Relaxed structures: amorphous SiO2/HfO2 with an oxide layer of 75% Te and 25% Mo

Each slab has the added oxide between SiO2 below and HfO2 above. Learned potentials melted, quenched and relaxed it. DFT then relaxed only its middle, for up to 12 steps.

A slab (Hf24Mo2O114Si24Te6), relaxed in r2SCAN:
170
Lattice="10.5 0 0 0 10.5 0 0 0 30" pbc="T T F"
O 9.397 2.346 5.073
O 0.727 4.237 5.106
O 8.346 4.826 5.08
O 1.41 1.772 5.543
Si 9.644 3.925 5.475
O 10.32 10.194 5.564
O 6.551 6.678 5.686
O 3.377 3.662 5.75
Si 10.37 1.303 5.859
Si 1.814 3.294 5.953
O 2.364 9.515 6.068
Si 7.235 5.285 6.196
O 6.019 4.172 6.341
O 4.699 8.564 6.292
Si 0.819 9.331 6.518
O 4.219 6.012 6.611
Si 4.443 4.417 6.734
Si 5.361 7.169 6.678
O 0.429 7.787 6.847
O 9.6 4.135 7.061
Si 3.451 9.07 7.196
O 9.992 1.498 7.44
O 1.483 3.366 7.551
O 7.773 5.666 7.706
O 2.749 7.837 8.034
O 0.869 9.965 8.018
Si 0.24 4.218 8.18
Si 1.226 7.245 8.195
O 5.928 7.349 8.206
O 4.053 10.207 8.199
O 4.112 3.984 8.259
O 0.948 5.666 8.291
Si 10.428 0.563 8.694
Si 7.157 6.574 8.922
O 9.068 10.429 9.265
O 6.429 0.252 9.367
O 9.893 3.695 9.449
O 0.608 7.823 9.543
O 8.189 7.641 9.611
Si 4.874 10.326 9.592
Si 3.55 4.147 9.779
O 0.812 1.22 9.859
O 2.051 3.521 10.009
Si 7.825 0.386 10.187
O 6.619 5.646 10.166
O 3.404 5.67 10.325
O 4.199 0.985 10.443
O 4.656 9.014 10.537
O 8.169 1.925 10.665
Si 9.205 3.197 10.834
Si 1.322 2.356 10.892
O 4.501 3.413 10.875
Si 0.868 7.973 11.107
Si 8.399 8.223 11.145
O 7.736 9.707 11.324
O 2.065 9.043 11.366
O 8.526 4.483 11.498
Si 4.038 2.05 11.626
Si 7.312 5.544 11.641
O 10.498 2.785 11.726
O 9.927 8.409 11.665
Si 2.9 6.066 11.829
O 1.355 6.567 11.753
Si 3.628 8.827 11.788
O 2.442 1.919 11.955
O 7.746 7.055 12.07
O 3.821 7.308 12.31
O 2.976 4.824 12.86
O 6.469 4.962 12.895
O 4.829 1.821 13.01
O 3.916 9.845 13
O 7.386 2.777 14.223
Si 7.071 4.381 14.284
Te 4.206 0.551 14.438
O 9.165 0.505 14.613
O 2.786 1.855 14.696
O 8.486 5.091 14.716
O 1.009 4.218 14.849
Te 2.8 4.492 14.757
O 2.897 6.377 15.221
Mo 8.005 1.454 15.43
O 5.922 4.694 15.397
O 6.677 0.375 15.489
O 2.718 10.003 15.461
Te 1.378 0.848 15.747
O 9.365 2.831 16.2
Te 9.556 4.681 16.286
O 6.877 2.67 16.888
O 4.315 3.19 17.128
Te 3.046 7.037 17.073
Te 9.351 9.27 17.135
Mo 5.8 3.987 17.163
O 8.523 0.458 17.284
O 0.636 9.792 17.267
O 1.8 1.561 17.387
O 8.055 5.2 17.423
O 4.542 5.912 17.533
O 1.548 6.023 17.543
O 6.136 4.346 19.009
O 9.146 9.204 18.976
O 10.098 4.367 19.174
O 3.112 9.846 19.214
Hf 1.481 0.684 19.305
O 3.042 7.152 19.327
O 6.393 9.72 19.325
O 9.975 1.432 19.429
O 6.448 1.717 19.402
O 9.954 6.878 19.357
O 3.168 1.829 19.469
O 2.971 4.626 19.465
Hf 8.282 5.698 19.458
O 6.523 6.858 19.451
Hf 1.185 5.655 19.635
Hf 8.095 0.489 19.655
Hf 4.673 5.783 19.716
Hf 4.759 0.447 19.791
O 1.033 9.522 20.562
Hf 10.004 3.02 20.768
O 8.157 4.243 20.82
Hf 9.895 8.305 20.845
Hf 2.896 8.494 20.819
Hf 6.44 3.111 20.872
Hf 2.977 3.205 20.908
Hf 6.489 8.349 20.858
O 1.157 4.248 21.149
O 1.289 1.742 21.195
O 4.803 4.313 21.161
O 4.686 9.538 21.205
O 8.235 9.582 21.151
O 8.201 1.777 21.3
O 1.231 7.039 21.276
O 8.243 6.995 21.294
O 4.692 7.054 21.313
O 4.784 1.757 21.371
O 2.975 2.908 22.966
O 6.475 2.91 22.967
O 9.969 2.912 22.968
O 2.974 8.16 22.978
O 6.476 8.162 22.98
O 9.967 8.164 22.98
O 2.976 0.382 23.164
O 6.477 0.382 23.167
O 9.976 0.384 23.167
O 2.977 5.635 23.17
O 6.479 5.635 23.172
O 9.977 5.637 23.174
Hf 1.226 1.498 23.449
Hf 4.728 1.497 23.449
Hf 8.226 1.5 23.452
Hf 1.227 6.75 23.463
Hf 4.729 6.749 23.463
Hf 8.226 6.753 23.467
Hf 2.977 4.16 24.552
Hf 6.478 4.159 24.555
Hf 9.977 4.161 24.555
Hf 2.977 9.415 24.558
Hf 6.477 9.415 24.561
Hf 9.976 9.417 24.562
O 1.226 2.867 24.92
O 4.726 2.866 24.921
O 8.225 2.867 24.927
O 1.224 8.121 24.933
O 4.726 8.12 24.935
O 8.224 8.121 24.942
O 1.228 0.062 24.98
O 4.725 0.062 24.981
O 8.227 0.064 24.983
O 1.23 5.307 24.986
O 4.727 5.306 24.985
O 8.228 5.308 24.987

A slab (Hf24Mo2O114Si24Te6), relaxed in r2SCAN:
170
Lattice="10.5 0 0 0 10.5 0 0 0 30" pbc="T T F"
O 9.19 0.723 5.09
O 6.332 1.3 5.07
O 3.861 0.31 5.233
O 1.359 10.039 5.316
O 3.289 8.157 5.497
O 3.444 5.372 5.649
Si 7.74 1.018 5.844
Si 4.929 1.329 5.923
Si 2.856 9.693 5.879
Si 10.483 0.13 5.961
O 4.402 2.863 6.003
Si 3.821 6.833 6.276
O 5.456 6.79 6.293
O 1.947 3.514 6.649
Si 3.469 4.04 6.599
O 7.414 4.981 6.563
O 7.447 10.14 6.626
O 8.003 7.577 6.659
O 0.426 1.409 6.832
O 7.867 2.301 6.831
O 9.841 3.925 6.797
O 9.927 9.384 6.835
Si 6.879 6.454 6.987
Si 0.567 2.962 7.223
Si 8.284 3.799 7.258
Si 8.409 9.022 7.264
O 5.157 0.792 7.457
O 3.045 9.826 7.509
O 3.082 6.84 7.754
O 3.98 4.497 8.104
O 5.314 8.679 8.277
Si 4.472 10.071 8.283
O 6.716 6.516 8.607
O 0.556 2.949 8.841
O 8.104 3.951 8.85
Si 3.375 5.752 8.925
O 8.279 9.181 8.856
Si 5.672 7.506 9.37
O 5.802 2.617 9.666
O 2.114 5.073 9.692
O 4.202 0.033 9.78
O 2.917 2.483 9.792
Si 1.65 3.493 9.934
Si 7.017 3.478 9.935
O 4.436 6.563 9.882
Si 7.833 9.114 10.407
Si 3.265 1.096 10.543
O 6.45 8.272 10.561
O 1.841 0.358 10.807
O 7.877 0.101 11.146
O 7.4 4.071 11.365
O 1.139 8.392 11.411
O 1.155 3.467 11.483
O 9.756 5.958 11.548
O 8.88 8.525 11.554
O 3.978 1.324 11.955
Si 1.313 9.917 11.997
Mo 0.383 6.933 12.339
Si 8.854 9.998 12.352
O 10.366 0.019 12.469
O 1.769 5.747 12.754
Si 7.101 3.683 12.917
Si 1.755 4.107 12.867
O 3.317 3.665 13.036
O 5.832 2.679 13.078
Si 4.254 2.336 13.162
O 2.333 9.881 13.234
O 8.417 3.044 13.572
O 6.556 5.012 13.744
O 10.286 7.518 13.823
O 8.146 10.058 13.791
O 0.845 3.699 14.132
O 3.904 1.577 14.539
O 7.495 7.652 14.54
O 5.614 9.622 14.54
Hf 3.64 10.073 14.659
Si 7.14 9.225 14.757
O 9.037 5.311 14.926
Hf 9.644 3.365 15.115
O 3.421 8.084 15.166
Te 5.748 4.469 15.47
Si 8.149 6.507 15.48
O 4.176 5.539 15.644
O 0.256 1.704 16.014
O 8.061 2.209 16.06
O 6.809 5.851 16.244
O 7.521 9.528 16.35
O 2.534 10.388 16.369
Te 4.06 7.211 16.65
O 9.057 7.284 16.662
Te 1.875 1.593 16.91
Te 0.815 5.664 16.889
O 5.656 1.075 16.98
O 9.861 4.242 17.135
O 2.13 4.398 17.324
O 2.381 7.031 17.418
Mo 7.035 1.949 17.455
O 6.12 3.668 17.478
Te 8.902 8.998 17.576
O 7.781 0.645 18.578
O 1.255 0.806 18.561
O 0.377 5.926 18.741
O 7.831 8.241 18.894
O 4.298 5.612 19.032
O 7.718 2.984 19.139
O 7.653 5.521 19.143
O 4.045 8.394 19.117
O 0.69 8.581 19.118
O 4.096 0.332 19.171
O 4.119 3.089 19.164
O 0.71 3.335 19.33
Hf 9.402 4.394 19.299
Te 5.666 9.689 19.328
Hf 2.544 4.369 19.359
Hf 5.938 4.436 19.495
Hf 2.317 9.65 19.451
O 9.591 0.613 20.621
Hf 7.926 1.594 20.65
Hf 0.679 1.791 20.628
O 2.324 5.913 20.647
Hf 4.125 6.954 20.616
Hf 7.803 6.99 20.613
Hf 0.563 7.215 20.578
O 6.035 0.603 20.66
Hf 4.134 1.797 20.672
O 9.512 5.81 20.775
O 2.319 0.584 20.903
O 5.927 5.964 20.924
O 5.873 8.492 20.908
O 2.499 3.139 21.107
O 5.863 3.142 21.084
O 9.351 3.139 21.065
O 2.407 8.402 21.097
O 9.371 8.272 21.159
O 0.666 1.995 22.74
O 4.163 1.996 22.741
O 7.665 1.995 22.741
O 0.667 7.246 22.744
O 4.164 7.245 22.745
O 7.662 7.247 22.745
O 0.664 4.517 22.933
O 4.164 4.517 22.937
O 7.665 4.517 22.935
O 0.664 9.767 22.935
O 4.167 9.77 22.934
O 7.663 9.767 22.938
Hf 2.413 3.399 23.225
Hf 5.914 3.4 23.225
Hf 9.414 3.399 23.225
Hf 2.415 8.65 23.228
Hf 5.913 8.648 23.231
Hf 9.414 8.649 23.229
Hf 0.665 0.734 24.321
Hf 4.166 0.734 24.323
Hf 7.665 0.733 24.324
Hf 0.665 5.983 24.323
Hf 4.164 5.983 24.326
Hf 7.664 5.983 24.324
O 2.413 2.023 24.698
O 5.915 2.017 24.692
O 9.414 2.019 24.694
O 2.414 7.274 24.701
O 5.911 7.268 24.7
O 9.415 7.27 24.698
O 2.412 4.832 24.752
O 5.915 4.828 24.754
O 9.415 4.83 24.752
O 2.416 10.083 24.751
O 5.913 10.077 24.759
O 9.415 10.079 24.756

A slab (Hf24Mo2O114Si24Te6), relaxed in r2SCAN:
170
Lattice="10.5 0 0 0 10.5 0 0 0 30" pbc="T T F"
O 3.067 4.83 5.117
O 5.625 4.54 5.237
O 4.667 7.1 5.186
O 2.52 8.545 5.313
O 5.421 1.825 5.498
O 1.335 2.779 5.527
Si 4.436 5.567 5.631
O 0.04 7.7 5.647
O 4.965 9.688 5.63
O 0.708 10.421 5.57
O 9.241 5.176 5.758
Si 4.02 8.399 5.922
O 3.071 0.876 6.019
O 7.597 3.036 5.997
Si 1.106 8.886 6.03
Si 1.522 1.25 6.133
Si 5.995 3.208 6.102
Si 2.011 4.146 6.16
Si 4.64 0.647 6.264
Si 10.241 6.297 6.425
O 1.077 5.396 6.613
Si 8.636 4.002 6.727
O 4.352 5.691 7.252
O 9.753 3.099 7.468
O 2.792 3.655 7.513
O 5.402 3.393 7.627
O 3.855 8.33 7.552
O 1.115 1.322 7.678
O 1.316 8.785 7.657
O 5.012 0.699 7.848
O 9.558 6.74 7.845
O 7.817 4.798 7.883
Si 4.153 4.334 8.111
Si 10.461 2.067 8.486
Si 2.661 8.774 8.574
Si 8.626 5.834 8.813
O 9.375 1.052 9.163
O 3.098 10.124 9.301
Si 4.413 0.579 9.355
O 4.217 4.734 9.639
O 2.372 7.596 9.647
O 0.675 2.832 9.723
O 7.599 6.671 9.745
O 9.66 5.085 9.803
O 3.941 1.962 10.056
O 5.57 10.486 10.357
Si 8.955 0.848 10.71
O 7.539 1.573 11.059
O 8.813 9.781 11.132
Si 4.429 5.033 11.211
Si 2.165 7.147 11.179
Si 0.654 2.74 11.335
Si 10.01 5.409 11.348
Si 7.28 6.466 11.332
O 0.671 6.54 11.444
O 5.91 5.654 11.505
Si 6.219 0.769 11.64
O 3.284 6.092 11.632
O 10.164 1.449 11.665
Si 3.654 2.14 11.696
O 2.959 0.551 12.008
O 2.103 2.725 11.954
O 4.259 3.697 12.04
O 10.462 4.029 12.035
O 8.6 5.816 12.034
O 7.161 7.884 12.081
O 2.397 8.448 12.082
O 5.112 1.586 12.444
Si 7.982 9.204 12.423
O 6.84 10.291 12.785
Si 2.539 9.817 12.873
O 9.001 9.127 13.697
O 1.085 9.841 13.655
O 3.704 9.66 14.027
Te 10.06 0.221 14.225
O 4.821 6.92 14.536
O 1.127 1.72 14.721
O 7.197 2.454 15.045
O 7.247 5.684 15.211
Te 5.313 2.142 15.471
Te 1.241 3.29 15.642
O 9.817 3.755 15.62
O 4.855 4.176 15.571
Mo 5.595 5.861 15.644
Te 4.041 9.149 15.787
O 10.115 10.024 15.988
O 5.25 0.07 16.072
O 2.394 9.774 16.43
Te 8.138 3.422 16.5
O 5.799 2.339 17.247
O 1.821 2.55 17.241
O 5.499 6.739 17.241
O 8.849 1.897 17.266
O 9.344 8.004 17.424
Te 8.155 9.538 17.429
Hf 0.774 9.212 17.492
O 1.931 7.372 17.75
O 9.507 10.26 18.561
O 7.25 8.505 18.82
O 1.345 10.496 18.896
O 10.386 5.463 19.012
O 7.167 0.565 19.103
O 3.954 0.696 19.111
O 3.869 3.206 19.056
O 7.337 3.183 19.11
O 3.859 8.431 19.095
Hf 2.199 1.962 19.25
O 3.795 5.995 19.217
O 7.352 5.966 19.192
Hf 5.551 2.022 19.328
Hf 5.618 7.112 19.326
Hf 8.897 1.888 19.388
O 0.251 2.611 19.361
Hf 9.153 6.988 19.393
O 0.496 8.095 19.443
Mo 2.381 7.32 19.493
Hf 0.217 4.351 20.619
Hf 3.833 4.497 20.632
Hf 0.346 9.789 20.642
Hf 3.913 9.918 20.638
Hf 7.32 4.543 20.675
Hf 7.329 9.756 20.676
O 2.095 3.452 20.791
O 5.643 8.635 20.776
O 9.007 8.586 20.783
O 5.572 3.408 20.887
O 1.979 6.033 20.903
O 2.24 8.623 20.91
O 9.153 0.628 21.044
O 8.973 3.336 20.951
O 2.098 0.706 21.107
O 5.594 0.704 21.109
O 5.572 5.942 21.052
O 9.08 5.888 21.155
O 0.338 4.806 22.756
O 3.835 4.804 22.757
O 7.335 4.805 22.755
O 0.337 10.056 22.754
O 3.835 10.055 22.755
O 7.337 10.055 22.752
O 0.338 2.083 22.948
O 3.837 2.082 22.949
O 7.336 2.082 22.948
O 0.337 7.333 22.949
O 7.338 7.332 22.948
O 3.837 7.331 22.952
Hf 2.086 0.969 23.239
Hf 5.586 0.969 23.238
Hf 9.087 0.97 23.237
Hf 2.086 6.218 23.241
Hf 5.586 6.218 23.24
Hf 9.087 6.219 23.239
Hf 0.338 3.554 24.338
Hf 3.837 3.554 24.34
Hf 7.337 3.554 24.339
Hf 0.337 8.806 24.339
Hf 3.838 8.805 24.339
Hf 7.337 8.805 24.336
O 2.084 4.849 24.715
O 9.086 4.848 24.712
O 5.586 4.85 24.714
O 2.085 10.1 24.712
O 5.588 10.1 24.712
O 9.085 10.099 24.709
O 2.088 2.407 24.763
O 5.587 2.409 24.763
O 9.086 2.407 24.762
O 2.087 7.658 24.764
O 5.588 7.66 24.762
O 9.087 7.658 24.764

A slab (Hf24Mo2O114Si24Te6), relaxed in r2SCAN:
170
Lattice="10.5 0 0 0 10.5 0 0 0 30" pbc="T T F"
O 4.816 9.271 5.099
O 5.303 1.534 5.225
O 2.946 6.941 5.322
O 7.318 10.379 5.31
O 1.127 8.597 5.413
O 5.71 4.229 5.526
Si 5.718 0.02 5.673
O 1.994 0.681 5.742
O 5.503 6.865 5.807
Si 4.252 7.87 5.815
O 0.053 6.23 5.889
O 7.854 5.862 6.025
Si 1.434 7.113 6.008
O 9.991 10.393 6.016
Si 5.011 2.874 6.107
O 3.381 3.003 6.073
O 0.699 2.908 6.182
Si 1.025 9.971 6.241
Si 8.499 0.38 6.322
O 8.59 2.023 6.3
Si 6.28 5.552 6.313
Si 2.096 2.129 6.498
Si 9.253 5.872 6.857
Si 9.8 2.844 7.029
O 5.594 0.103 7.296
O 3.852 8.416 7.281
O 9.397 4.352 7.396
O 1.685 7.072 7.627
O 5.571 2.79 7.652
O 1.512 9.627 7.771
O 8.112 10.235 7.765
O 6.005 5.307 7.914
O 2.183 1.842 8.103
O 9.069 6.907 8.12
Si 2.499 8.381 8.163
O 10.091 1.973 8.366
Si 6.66 10.375 8.477
Si 5.738 3.947 8.79
Si 1.028 2.328 9.126
O 1.394 3.939 9.186
O 6.177 9.035 9.229
O 4.184 4.159 9.359
O 6.859 1.037 9.545
O 2.704 8.47 9.744
Si 9.334 7.037 9.753
O 6.691 3.521 10.031
Si 2.717 4.472 9.984
O 0.353 7.382 10.184
O 2.635 6.031 10.289
O 8.38 8.213 10.313
Si 6.779 8.333 10.547
O 1.131 1.759 10.648
O 8.883 5.708 10.584
Si 1.897 7.413 10.681
Si 6.564 2.009 10.761
O 6.041 6.952 10.833
O 5.003 1.866 11.184
O 2.572 3.793 11.448
O 6.591 9.41 11.771
O 8.995 3.593 11.949
Te 5.413 5.345 11.88
Si 1.78 2.487 11.994
O 7.384 1.663 12.099
Si 8.678 5.175 12.102
O 2.106 7.803 12.221
Si 4.505 2.197 12.702
O 7.144 5.367 12.685
O 2.962 1.69 12.75
O 4.47 6.568 12.966
Te 9.272 2.094 13.083
O 0.632 2.771 13.076
O 4.914 3.704 13.11
O 9.657 5.885 13.159
Mo 6.29 10.13 13.44
O 5.231 1.14 13.741
O 1.706 5.761 13.872
Te 2.947 7.193 13.931
O 5.407 8.918 14.208
O 7.758 10.315 14.322
Si 0.153 5.934 14.45
O 8.721 2.928 14.694
O 0.072 7.371 15.166
O 3.86 6.045 15.404
O 10.39 4.738 15.473
Si 9.765 3.337 16.027
O 0.265 2.113 16.171
Te 4.897 2.936 16.153
O 1.441 9.997 16.447
O 3.217 2.269 16.531
Hf 0.336 8.498 16.803
O 6.413 9.641 16.79
Te 7.697 0.5 16.873
O 2.214 7.415 17.067
O 9.083 9.546 17.127
O 5.98 1.821 17.189
Mo 3.426 6.158 17.162
O 5.049 4.494 17.295
O 8.899 3.638 17.357
O 2.364 4.78 17.404
Hf 1.657 1.202 17.476
O 4.94 7.445 17.624
Te 5.537 8.978 18.547
O 10.442 7.91 18.696
O 7.757 0.536 18.806
O 3.108 0.711 18.801
O 0.95 2.657 18.799
O 0.235 0.228 18.959
O 7.327 5.648 19.067
O 7.307 8.418 19.059
O 3.702 5.783 19.166
Hf 8.904 4.257 19.312
Hf 5.537 4.522 19.327
O 0.245 5.21 19.305
Hf 9.199 9.446 19.333
Hf 2.106 4.149 19.55
O 4.061 3.221 19.693
O 6.926 3.17 19.708
O 5.301 8.008 20.382
O 9.228 2.692 20.524
O 1.956 7.976 20.515
Hf 3.607 1.385 20.558
Hf 0.447 1.492 20.563
Hf 7.419 1.5 20.64
Hf 0.282 6.843 20.551
Hf 7.309 6.923 20.641
Hf 3.578 7.01 20.786
O 9.077 8.018 20.83
O 5.559 0.649 20.958
O 1.996 2.775 21.02
O 9.023 0.194 21.059
O 2.038 5.5 21.145
O 5.566 5.534 21.107
O 8.901 5.508 21.088
O 2.005 0.251 21.198
O 0.271 1.438 22.764
O 3.77 1.442 22.758
O 7.266 1.439 22.759
O 0.267 6.688 22.768
O 3.772 6.692 22.765
O 7.268 6.689 22.768
O 0.271 4.161 22.959
O 3.765 4.165 22.96
O 7.266 4.164 22.959
O 0.267 9.412 22.955
O 3.766 9.417 22.963
O 7.269 9.411 22.958
Hf 2.017 0.028 23.244
Hf 5.519 0.026 23.246
Hf 9.017 0.027 23.245
Hf 2.018 5.277 23.252
Hf 5.517 5.279 23.253
Hf 9.02 5.278 23.25
Hf 0.268 2.692 24.346
Hf 3.767 2.689 24.345
Hf 7.266 2.691 24.343
Hf 0.268 7.944 24.347
Hf 3.767 7.942 24.349
Hf 7.269 7.94 24.35
O 2.025 1.396 24.718
O 5.519 1.396 24.717
O 9.011 1.399 24.715
O 2.024 6.649 24.721
O 5.518 6.646 24.727
O 9.02 6.648 24.723
O 2.016 3.836 24.778
O 5.513 3.836 24.773
O 9.019 3.838 24.77
O 2.013 9.089 24.772
O 5.519 9.086 24.771
O 9.019 9.09 24.771

A slab (Hf24Mo2O114Si24Te6), relaxed in r2SCAN:
170
Lattice="10.5 0 0 0 10.5 0 0 0 30" pbc="T T F"
O 5.42 7.312 5.15
O 3.835 1.949 5.151
O 4.566 9.791 5.233
O 7.179 9.641 5.311
O 4.214 4.76 5.398
O 2.009 0.063 5.585
O 0.617 8.298 5.641
O 9.753 10.49 5.643
O 2.869 7.014 5.689
Si 5.799 8.831 5.716
Si 3.579 0.453 5.794
O 0.619 5.64 5.777
Si 4.319 6.324 5.893
O 7.817 1.751 6
Si 3.627 3.347 5.997
Si 8.202 0.136 6.123
Si 0.658 9.84 6.139
O 2.006 3.444 6.175
Si 1.352 7.005 6.237
O 9.778 3.491 6.285
Si 0.667 4.243 6.607
Si 8.435 2.931 6.985
O 5.976 8.555 7.309
O 3.978 0.544 7.372
O 4.425 3.103 7.393
O 7.401 4.099 7.508
O 4.625 6.351 7.496
O 0.725 9.852 7.748
O 8.092 10.269 7.718
O 1.272 7.04 7.871
Si 4.677 1.736 8.231
O 0.771 4.534 8.206
Si 5.634 7.336 8.322
O 8.822 2.155 8.352
O 6.238 1.427 8.555
Si 7.788 0.97 8.766
O 6.863 6.361 8.772
Si 7.074 4.781 8.967
Si 1.184 5.877 9.001
Si 1.273 9.72 9.241
O 2.543 8.712 9.268
O 4.022 1.876 9.722
O 5.032 7.956 9.659
O 2.572 5.604 9.805
O 1.804 0.622 9.85
O 5.737 4.45 9.868
O 8.293 4.378 9.956
O 0.072 6.263 10.105
O 7.938 0.534 10.291
O 0.127 9.194 10.251
Si 3.714 8.534 10.359
Si 3.178 0.896 10.686
O 4.015 10.006 10.938
Si 5.718 4.919 11.446
Si 2.897 5.881 11.381
Si 8.392 3.966 11.531
O 3.254 7.47 11.49
O 8.998 2.465 11.724
Si 0.01 6.162 11.726
Si 8.372 0.951 11.789
O 6.321 6.407 11.769
O 4.135 4.937 11.877
Si 10.491 9.206 11.869
O 6.859 3.958 12.14
O 2.813 1.404 12.18
O 9.375 5.096 12.168
O 1.505 5.661 12.212
O 10.186 7.656 12.313
O 9.319 10.233 12.282
O 1.316 9.755 12.603
O 7.137 0.947 12.833
Te 6.511 7.656 13.26
Si 2.215 0.412 13.365
O 4.742 7.448 13.781
O 3.355 10.057 14.117
O 1.417 1.306 14.438
O 9.03 1.499 14.495
O 0.041 4.324 14.583
O 7.254 6.69 14.622
Mo 7.264 1.093 14.751
O 6.289 2.611 14.931
O 6.375 10.067 14.898
Hf 3.408 8.298 15.041
O 2.375 6.442 15.097
Hf 0.016 2.403 15.472
Mo 1.219 5.157 15.656
Te 4.605 2.834 16.018
O 1.924 3.626 16.218
O 1.814 9.004 16.264
O 4.689 8.58 16.408
O 7.659 0.816 16.587
O 4.889 1.186 16.846
Te 6.712 6.574 16.933
O 0.262 0.882 16.959
O 9.394 2.915 17.015
O 8.124 5.402 16.964
O 0.309 5.713 16.985
Te 1.996 0.151 17.09
O 7.468 8.372 17.102
Hf 6.01 9.953 17.175
O 5.146 3.999 17.283
Hf 8.86 1.256 18.334
Hf 9.299 4.555 18.481
O 0.636 3.659 18.752
O 4.724 9.68 18.765
O 1.885 9.93 18.846
O 9.691 9.879 18.801
O 4.286 6.69 18.941
O 6.886 6.803 18.896
O 7.177 10.376 18.918
O 9.512 6.647 19.011
O 7.928 3.011 19.052
O 1.877 6.707 19.324
Hf 8.465 8.359 19.291
Te 3.099 5.141 19.409
Hf 3.284 8.4 19.529
O 9.898 1.449 20.12
O 4.892 1.475 20.346
Te 6.221 2.956 20.453
Hf 0.529 10.177 20.514
Hf 5.816 10.2 20.522
Hf 0.572 3.026 20.608
O 9.786 4.726 20.6
Hf 0.263 6.53 20.623
Hf 5.821 6.576 20.607
O 4.426 5.042 20.764
O 9.891 8.396 20.82
O 4.649 8.425 20.942
O 7.201 8.444 20.922
O 1.758 1.383 21.039
O 1.873 4.836 20.983
O 1.954 8.641 21.034
O 7.262 1.459 21.096
O 7.062 5.027 21.085
O 0.746 3.185 22.691
O 5.991 3.201 22.69
O 0.75 6.688 22.692
O 5.995 6.691 22.69
O 0.743 10.194 22.685
O 5.993 10.189 22.683
O 3.27 3.195 22.889
O 8.52 3.195 22.884
O 3.273 6.692 22.885
O 8.525 6.689 22.879
O 3.27 10.194 22.878
O 8.517 10.19 22.889
Hf 2.155 1.443 23.171
Hf 7.407 1.443 23.171
Hf 2.157 4.943 23.177
Hf 7.404 4.944 23.174
Hf 2.157 8.444 23.169
Hf 7.406 8.438 23.171
Hf 4.741 3.195 24.275
Hf 9.991 3.19 24.273
Hf 4.742 6.694 24.275
Hf 9.99 6.689 24.272
Hf 4.741 10.193 24.266
Hf 9.993 10.19 24.27
O 0.784 1.438 24.645
O 6.033 1.445 24.638
O 0.784 4.939 24.647
O 6.035 4.946 24.649
O 0.784 8.445 24.639
O 6.035 8.444 24.642
O 3.594 1.442 24.697
O 8.844 1.444 24.698
O 3.593 4.946 24.706
O 8.843 4.943 24.701
O 3.594 8.447 24.696
O 8.844 8.436 24.698
